Relaxed crystal structures

Zr5Sn3Se (P63/mcm), relaxed in r2SCAN:
{"group": "P6_3/mcm", "cell": {"a": 8.62, "c": 6.056}, "sites": [["Zr", "4d", "1/3", "2/3", 0], ["Zr", "6g", 0.2626, 0, 0.25], ["Sn", "6g", 0.6038, 0, 0.25], ["Se", "2b", 0, 0, 0]]}

Zr8Sn4CN3 (P-3m1), relaxed in r2SCAN:
{"group": "P-3m1", "cell": {"a": 3.323, "c": 29.271}, "sites": [["Zr", "2d", "1/3", "2/3", 0.0432], ["Zr", "2d", "1/3", "2/3", 0.2081], ["Zr", "2d", "1/3", "2/3", 0.5425], ["Zr", "2d", "1/3", "2/3", 0.7068], ["Sn", "2d", "1/3", "2/3", 0.3753], ["Sn", "2d", "1/3", "2/3", 0.874], ["C", "1a", 0, 0, 0], ["N", "1b", 0, 0, 0.5], ["N", "2c", 0, 0, 0.2505]]}

Zr8Sn4CN3 (P-3m1), relaxed in PBEsol:
{"group": "P-3m1", "cell": {"a": 3.29, "c": 29.106}, "sites": [["Zr", "2d", "1/3", "2/3", 0.0433], ["Zr", "2d", "1/3", "2/3", 0.2082], ["Zr", "2d", "1/3", "2/3", 0.5424], ["Zr", "2d", "1/3", "2/3", 0.7068], ["Sn", "2d", "1/3", "2/3", 0.3753], ["Sn", "2d", "1/3", "2/3", 0.874], ["C", "1a", 0, 0, 0], ["N", "1b", 0, 0, 0.5], ["N", "2c", 0, 0, 0.2506]]}

ZrCuSn (Pnma), relaxed in r2SCAN:
{"group": "Pnma", "cell": {"a": 6.693, "b": 4.332, "c": 7.711}, "sites": [["Zr", "4c", 0.0006, 0.25, 0.2129], ["Cu", "4c", 0.3065, 0.25, 0.9129], ["Sn", "4c", 0.2191, 0.25, 0.5871]]}

Zr10Sn3Bi3 (P-62m), relaxed in r2SCAN:
{"group": "P-62m", "cell": {"a": 8.596, "c": 5.822}, "sites": [["Zr", "3f", 0.2569, 0, 0], ["Zr", "3g", 0.7574, 0, 0.5], ["Zr", "4h", "1/3", "2/3", 0.245], ["Sn", "3f", 0.6162, 0, 0], ["Bi", "3g", 0.3941, 0, 0.5]]}

Zr10Pb3Sn3 (P-62m), relaxed in r2SCAN:
{"group": "P-62m", "cell": {"a": 8.572, "c": 5.831}, "sites": [["Zr", "3f", 0.2495, 0, 0], ["Zr", "3g", 0.7531, 0, 0.5], ["Zr", "4h", "1/3", "2/3", 0.247], ["Sn", "3f", 0.6112, 0, 0], ["Pb", "3g", 0.3922, 0, 0.5]]}
